Relaxed structures: Pm-3m LaZn(100) on P21/m HfTe3(001)

10 cells of LaZn(100) on 6 of HfTe3(001), with [03-1] along [010]; the film is strained by −0.1% and −0.2% in the plane and +0.2% along its normal. The learned potential PET-MAD placed the film on the substrate, for up to three pairs of terminations. DFT then relaxed up to 6 Å on each side of the interface, with the rest of the substrate held and the rest of the film rigid, and the same atoms of each slab alone.

The interface (24 Hf, 40 La, 72 Te and 40 Zn atoms), relaxed in r2SCAN+rVV10:
176
Lattice="11.7908 0 0 0 11.8032 0 0 0 46.08" pbc="T T F"
Te 0.986 0.894 6.993
Te 4.917 0.894 6.993
Te 8.847 0.894 6.993
Te 0.982 3.73 7.024
Te 4.912 3.73 7.024
Te 8.843 3.73 7.024
Te 0.986 6.796 6.993
Te 4.917 6.796 6.993
Te 8.847 6.796 6.993
Te 0.982 9.632 7.024
Te 4.912 9.632 7.024
Te 8.843 9.632 7.024
Hf 2.949 2.304 8.674
Hf 6.88 2.304 8.674
Hf 10.81 2.304 8.674
Hf 2.949 8.206 8.674
Hf 6.88 8.206 8.674
Hf 10.81 8.206 8.674
Te 2.948 5.257 9.832
Te 6.879 5.257 9.832
Te 10.809 5.257 9.832
Te 2.948 11.159 9.832
Te 6.879 11.159 9.832
Te 10.809 11.159 9.832
Te 0.983 2.299 10.862
Te 4.913 2.299 10.862
Te 8.843 2.299 10.862
Te 0.983 8.201 10.862
Te 4.913 8.201 10.862
Te 8.843 8.201 10.862
Hf 0.983 5.257 12.011
Hf 4.913 5.257 12.011
Hf 8.843 5.257 12.011
Hf 0.983 11.158 12.011
Hf 4.913 11.158 12.011
Hf 8.843 11.158 12.011
Te 2.948 0.747 13.71
Te 6.878 0.747 13.71
Te 10.808 0.747 13.71
Te 2.948 3.837 13.656
Te 6.878 3.837 13.656
Te 10.808 3.837 13.656
Te 2.948 6.649 13.71
Te 6.878 6.649 13.71
Te 10.808 6.649 13.71
Te 2.948 9.739 13.656
Te 6.878 9.739 13.656
Te 10.808 9.739 13.656
Te 0.983 2.324 17.05
Te 4.913 2.324 17.05
Te 8.843 2.324 17.05
Te 0.983 8.226 17.05
Te 4.913 8.226 17.05
Te 8.843 8.226 17.05
Te 0.983 5.136 17.105
Te 4.913 5.136 17.105
Te 8.843 5.136 17.105
Te 0.983 11.037 17.105
Te 4.913 11.037 17.105
Te 8.843 11.037 17.105
Hf 2.948 3.716 18.75
Hf 6.878 3.716 18.75
Hf 10.808 3.716 18.75
Hf 2.948 9.618 18.75
Hf 6.878 9.618 18.75
Hf 10.808 9.618 18.75
Te 2.945 0.768 19.938
Te 6.838 0.765 19.928
Te 6.962 6.634 19.855
Te 2.952 6.654 19.869
Te 10.863 6.652 19.891
Te 10.744 0.749 19.962
Te 4.899 3.728 20.911
Te 8.825 3.686 20.945
Te 0.983 9.576 20.909
Te 4.957 9.614 20.918
Te 8.818 9.572 20.937
Te 0.981 3.733 20.987
Hf 4.983 6.696 21.902
Hf 0.973 0.643 22.022
Hf 8.925 6.541 21.991
Hf 1.02 6.622 22.015
Hf 8.702 0.735 22.113
Hf 4.913 0.792 22.109
Te 3.062 8.083 23.57
Te 10.748 10.93 23.642
Te 10.77 2.056 23.745
Te 6.691 2.538 23.683
Te 2.956 10.98 23.673
Te 2.788 2.151 23.825
Te 7.002 7.551 23.77
Te 10.862 7.916 23.762
Te 6.793 11.048 23.898
Te 4.327 5.183 24.146
Te 9.315 4.894 24.363
Te 0.923 5.173 24.594
La 8.815 9.529 25.867
La 0.906 0.049 25.987
La 4.837 0.753 25.962
La 8.423 1.316 26.04
La 6.757 5.029 25.977
La 5.088 8.695 26.094
La 1.452 7.795 26.298
La 3.005 3.985 26.62
La 11.141 3.296 26.663
La 10.238 6.588 26.861
Zn 11.279 9.467 27.937
Zn 2.929 10.206 27.933
Zn 6.725 10.99 27.97
Zn 5.727 2.949 28.094
Zn 7.54 7.651 28.082
Zn 10.378 0.292 28.155
Zn 4.198 6.499 28.194
Zn 1.862 1.682 28.337
Zn 8.66 4.05 28.28
Zn 0.809 5.343 28.549
La 4.321 0.545 29.872
La 7.817 1.644 29.923
La 8.914 9.95 29.928
La 11.287 2.869 30.049
La 6.522 5.369 30.037
La 10.081 6.528 30.012
La 1.948 7.774 29.986
La 5.327 8.905 29.955
La 3.167 4.078 30.135
La 0.786 11.162 30.153
Zn 10.145 0.572 31.876
Zn 1.891 1.752 31.876
Zn 5.428 2.932 31.876
Zn 8.965 4.113 31.876
Zn 0.712 5.293 31.876
Zn 4.249 6.473 31.876
Zn 7.786 7.654 31.876
Zn 11.324 8.834 31.876
Zn 3.07 10.014 31.876
Zn 6.607 11.194 31.876
La 4.249 0.572 33.749
La 7.786 1.752 33.749
La 11.324 2.932 33.749
La 3.07 4.113 33.749
La 6.607 5.293 33.749
La 10.145 6.473 33.749
La 1.891 7.654 33.749
La 5.428 8.834 33.749
La 8.965 10.014 33.749
La 0.712 11.194 33.749
Zn 10.152 0.573 35.618
Zn 1.899 1.753 35.618
Zn 5.436 2.933 35.618
Zn 8.973 4.114 35.618
Zn 0.72 5.294 35.618
Zn 4.257 6.474 35.618
Zn 7.794 7.654 35.618
Zn 11.332 8.835 35.618
Zn 3.078 10.015 35.618
Zn 6.615 11.195 35.618
La 4.252 0.564 37.483
La 7.79 1.745 37.483
La 11.327 2.925 37.483
La 3.073 4.105 37.483
La 6.61 5.286 37.483
La 10.148 6.466 37.483
La 1.894 7.646 37.483
La 5.431 8.827 37.483
La 8.969 10.007 37.483
La 0.715 11.187 37.483
Zn 10.151 0.566 39.153
Zn 1.898 1.746 39.153
Zn 5.435 2.926 39.153
Zn 8.972 4.106 39.153
Zn 0.719 5.287 39.153
Zn 4.256 6.467 39.153
Zn 7.793 7.647 39.153
Zn 11.331 8.828 39.153
Zn 3.077 10.008 39.153
Zn 6.614 11.188 39.153

The strained slab of Pm-3m LaZn(100) alone (40 La and 40 Zn atoms), relaxed in r2SCAN+rVV10:
80
Lattice="11.7908 0 0 0 11.8032 0 0 0 25.92" pbc="T T F"
La 4.242 0.552 6.633
La 7.778 1.732 6.632
La 11.318 2.913 6.631
La 3.063 4.094 6.636
La 6.6 5.274 6.631
La 10.138 6.455 6.636
La 1.885 7.635 6.633
La 5.423 8.816 6.63
La 8.96 9.995 6.634
La 0.705 11.175 6.633
Zn 10.139 0.553 8.29
Zn 1.885 1.731 8.291
Zn 5.425 2.911 8.291
Zn 8.959 4.09 8.289
Zn 0.705 5.275 8.293
Zn 4.245 6.458 8.291
Zn 7.776 7.635 8.291
Zn 11.319 8.814 8.293
Zn 3.066 9.994 8.292
Zn 6.601 11.173 8.292
La 4.245 0.551 10.171
La 7.783 1.73 10.172
La 11.319 2.912 10.169
La 3.067 4.093 10.168
La 6.603 5.272 10.17
La 10.138 6.453 10.169
La 1.888 7.634 10.171
La 5.424 8.814 10.174
La 8.961 9.995 10.17
La 0.708 11.174 10.171
Zn 10.139 0.552 12.014
Zn 1.885 1.732 12.014
Zn 5.422 2.913 12.014
Zn 8.96 4.093 12.014
Zn 0.706 5.273 12.014
Zn 4.243 6.454 12.014
Zn 7.78 7.634 12.014
Zn 11.318 8.814 12.014
Zn 3.064 9.995 12.014
Zn 6.601 11.175 12.014
La 4.243 0.552 13.887
La 7.78 1.732 13.887
La 11.318 2.913 13.887
La 3.064 4.093 13.887
La 6.601 5.273 13.887
La 10.139 6.454 13.887
La 1.885 7.634 13.887
La 5.422 8.814 13.887
La 8.96 9.995 13.887
La 0.706 11.175 13.887
Zn 10.147 0.553 15.757
Zn 1.893 1.733 15.757
Zn 5.43 2.914 15.757
Zn 8.968 4.094 15.757
Zn 0.714 5.274 15.757
Zn 4.251 6.455 15.757
Zn 7.788 7.635 15.757
Zn 11.326 8.815 15.757
Zn 3.072 9.996 15.757
Zn 6.609 11.176 15.757
La 4.247 0.545 17.621
La 7.784 1.725 17.621
La 11.321 2.905 17.621
La 3.067 4.086 17.621
La 6.605 5.266 17.621
La 10.142 6.447 17.621
La 1.888 7.627 17.621
La 5.426 8.807 17.621
La 8.963 9.988 17.621
La 0.709 11.168 17.621
Zn 10.146 0.546 19.291
Zn 1.892 1.726 19.291
Zn 5.429 2.907 19.291
Zn 8.967 4.087 19.291
Zn 0.713 5.267 19.291
Zn 4.25 6.448 19.291
Zn 7.787 7.628 19.291
Zn 11.325 8.808 19.291
Zn 3.071 9.989 19.291
Zn 6.608 11.169 19.291

The interface (24 Hf, 40 La, 72 Te and 40 Zn atoms), relaxed in r2SCAN+rVV10:
176
Lattice="11.7908 0 0 0 11.8032 0 0 0 44.8" pbc="T T F"
Te 0.986 0.894 6.588
Te 4.917 0.894 6.588
Te 8.847 0.894 6.588
Te 0.982 3.73 6.619
Te 4.912 3.73 6.619
Te 8.843 3.73 6.619
Te 0.986 6.796 6.588
Te 4.917 6.796 6.588
Te 8.847 6.796 6.588
Te 0.982 9.632 6.619
Te 4.912 9.632 6.619
Te 8.843 9.632 6.619
Hf 2.949 2.304 8.269
Hf 6.88 2.304 8.269
Hf 10.81 2.304 8.269
Hf 2.949 8.206 8.269
Hf 6.88 8.206 8.269
Hf 10.81 8.206 8.269
Te 2.948 5.257 9.427
Te 6.879 5.257 9.427
Te 10.809 5.257 9.427
Te 2.948 11.159 9.427
Te 6.879 11.159 9.427
Te 10.809 11.159 9.427
Te 0.983 2.299 10.457
Te 4.913 2.299 10.457
Te 8.843 2.299 10.457
Te 0.983 8.201 10.457
Te 4.913 8.201 10.457
Te 8.843 8.201 10.457
Hf 0.983 5.257 11.606
Hf 4.913 5.257 11.606
Hf 8.843 5.257 11.606
Hf 0.983 11.158 11.606
Hf 4.913 11.158 11.606
Hf 8.843 11.158 11.606
Te 2.948 0.747 13.306
Te 6.878 0.747 13.306
Te 10.808 0.747 13.306
Te 2.948 3.837 13.251
Te 6.878 3.837 13.251
Te 10.808 3.837 13.251
Te 2.948 6.649 13.306
Te 6.878 6.649 13.306
Te 10.808 6.649 13.306
Te 2.948 9.739 13.251
Te 6.878 9.739 13.251
Te 10.808 9.739 13.251
Te 0.983 2.324 16.645
Te 4.913 2.324 16.645
Te 8.843 2.324 16.645
Te 0.983 8.226 16.645
Te 4.913 8.226 16.645
Te 8.843 8.226 16.645
Te 0.983 5.136 16.7
Te 4.913 5.136 16.7
Te 8.843 5.136 16.7
Te 0.983 11.037 16.7
Te 4.913 11.037 16.7
Te 8.843 11.037 16.7
Hf 2.948 3.716 18.345
Hf 6.878 3.716 18.345
Hf 10.808 3.716 18.345
Hf 2.948 9.618 18.345
Hf 6.878 9.618 18.345
Hf 10.808 9.618 18.345
Te 2.976 0.731 19.505
Te 6.905 0.753 19.503
Te 10.82 0.761 19.494
Te 6.845 6.639 19.506
Te 10.798 6.626 19.486
Te 2.941 6.651 19.536
Te 0.974 3.668 20.518
Te 4.919 3.69 20.519
Te 8.859 3.669 20.528
Te 1.01 9.621 20.534
Te 8.842 9.671 20.529
Te 4.892 9.599 20.556
Hf 0.98 0.681 21.596
Hf 4.957 0.675 21.609
Hf 8.873 0.752 21.635
Hf 0.952 6.541 21.632
Hf 8.82 6.508 21.609
Hf 4.905 6.587 21.677
Te 10.737 8.147 22.959
Te 6.9 8.168 23.082
Te 2.988 2.029 23.196
Te 6.889 2.15 23.207
Te 10.938 2.1 23.354
Te 2.913 5.104 23.389
Te 6.9 5.155 23.406
Te 10.814 5.138 23.458
Te 2.748 8.033 23.485
Te 0.79 10.915 24.118
Te 4.814 10.878 24.124
Te 8.615 11.076 24.182
Zn 9.002 1.84 25.237
Zn 4.902 7.839 25.231
Zn 1.526 3.147 25.356
Zn 5.052 5.009 25.437
Zn 10.443 9.616 25.445
Zn 2.758 0.292 25.463
Zn 11.169 7.117 25.505
Zn 6.085 1.036 25.563
Zn 8.488 6.205 25.8
Zn 7.484 8.668 25.77
La 2.535 5.99 26.682
La 11.785 0.869 26.905
La 10.806 4.369 26.877
La 1.428 9.283 26.882
La 7.171 3.413 27.171
La 4.91 10.48 27.289
La 3.726 2.421 27.413
La 8.471 11.442 27.367
La 5.99 6.932 27.818
La 9.637 7.955 27.894
Zn 2.351 11.594 29.014
Zn 9.604 2.271 29.127
Zn 1.261 3.376 29.081
Zn 8.547 5.402 29.139
Zn 0.486 6.916 29.065
Zn 3.452 8.115 29.072
Zn 11.044 10.527 29.088
Zn 6.105 1.013 29.215
Zn 4.859 4.53 29.323
Zn 7.183 9.36 29.341
La 0.18 1.003 31.035
La 3.717 2.183 31.035
La 7.254 3.363 31.035
La 10.792 4.543 31.035
La 2.538 5.724 31.035
La 6.075 6.904 31.035
La 9.612 8.085 31.035
La 1.359 9.265 31.035
La 4.896 10.445 31.035
La 8.433 11.626 31.035
Zn 6.075 1.003 32.908
Zn 9.612 2.183 32.908
Zn 1.359 3.363 32.908
Zn 4.896 4.543 32.908
Zn 8.433 5.724 32.908
Zn 0.18 6.904 32.908
Zn 3.717 8.085 32.908
Zn 7.254 9.265 32.908
Zn 10.792 10.445 32.908
Zn 2.538 11.626 32.908
La 0.177 1.001 34.706
La 3.715 2.182 34.706
La 7.252 3.362 34.706
La 10.789 4.542 34.706
La 2.536 5.723 34.706
La 6.073 6.903 34.706
La 9.61 8.083 34.706
La 1.357 9.264 34.706
La 4.894 10.444 34.706
La 8.431 11.624 34.706
Zn 6.077 0.998 36.66
Zn 9.614 2.178 36.66
Zn 1.36 3.359 36.66
Zn 4.898 4.539 36.66
Zn 8.435 5.719 36.66
Zn 0.181 6.9 36.66
Zn 3.719 8.08 36.66
Zn 7.256 9.26 36.66
Zn 10.793 10.441 36.66
Zn 2.539 11.621 36.66
La 0.175 0.992 38.291
La 3.712 2.173 38.291
La 7.25 3.353 38.291
La 10.787 4.533 38.291
La 2.533 5.714 38.291
La 6.071 6.894 38.291
La 9.608 8.074 38.291
La 1.354 9.255 38.291
La 4.892 10.435 38.291
La 8.429 11.615 38.291

The strained slab of Pm-3m LaZn(100) alone (40 La and 40 Zn atoms), relaxed in r2SCAN+rVV10:
80
Lattice="11.7908 0 0 0 11.8032 0 0 0 25.92" pbc="T T F"
Zn 9.657 2.159 6.394
Zn 3.741 8.064 6.393
Zn 2.885 0.265 6.624
Zn 5.625 1.282 6.622
Zn 1.863 3.015 6.621
Zn 4.613 4.026 6.616
Zn 8.784 6.172 6.623
Zn 11.528 7.188 6.625
Zn 7.769 8.919 6.622
Zn 10.512 9.931 6.622
La 7.382 3.384 8.247
La 2.522 5.787 8.249
La 6.009 6.824 8.246
La 8.416 11.692 8.245
La 0.115 0.92 8.255
La 10.875 4.418 8.258
La 1.486 9.288 8.255
La 4.982 10.317 8.253
La 3.748 2.153 8.715
La 9.645 8.054 8.718
Zn 6.199 0.931 10.237
Zn 9.64 2.151 10.171
Zn 1.303 3.377 10.242
Zn 4.973 4.604 10.238
Zn 8.417 5.604 10.238
Zn 0.305 6.832 10.239
Zn 3.749 8.053 10.171
Zn 7.199 9.278 10.24
Zn 10.862 10.505 10.241
Zn 2.529 11.507 10.241
La 0.211 0.973 12.106
La 3.748 2.154 12.106
La 7.286 3.334 12.106
La 10.823 4.514 12.106
La 2.569 5.695 12.106
La 6.106 6.875 12.106
La 9.644 8.055 12.106
La 1.39 9.236 12.106
La 4.927 10.416 12.106
La 8.465 11.596 12.106
Zn 6.106 0.973 13.979
Zn 9.644 2.154 13.979
Zn 1.39 3.334 13.979
Zn 4.927 4.514 13.979
Zn 8.465 5.695 13.979
Zn 0.211 6.875 13.979
Zn 3.748 8.055 13.979
Zn 7.286 9.236 13.979
Zn 10.823 10.416 13.979
Zn 2.569 11.596 13.979
La 0.209 0.972 15.776
La 3.746 2.152 15.776
La 7.283 3.333 15.776
La 10.82 4.513 15.776
La 2.567 5.693 15.776
La 6.104 6.874 15.776
La 9.641 8.054 15.776
La 1.388 9.234 15.776
La 4.925 10.415 15.776
La 8.462 11.595 15.776
Zn 6.108 0.969 17.731
Zn 9.645 2.149 17.731
Zn 1.392 3.329 17.731
Zn 4.929 4.51 17.731
Zn 8.466 5.69 17.731
Zn 0.213 6.87 17.731
Zn 3.75 8.051 17.731
Zn 7.287 9.231 17.731
Zn 10.824 10.411 17.731
Zn 2.571 11.592 17.731
La 0.207 0.963 19.361
La 3.744 2.143 19.361
La 7.281 3.324 19.361
La 10.818 4.504 19.361
La 2.565 5.684 19.361
La 6.102 6.865 19.361
La 9.639 8.045 19.361
La 1.386 9.225 19.361
La 4.923 10.406 19.361
La 8.46 11.586 19.361
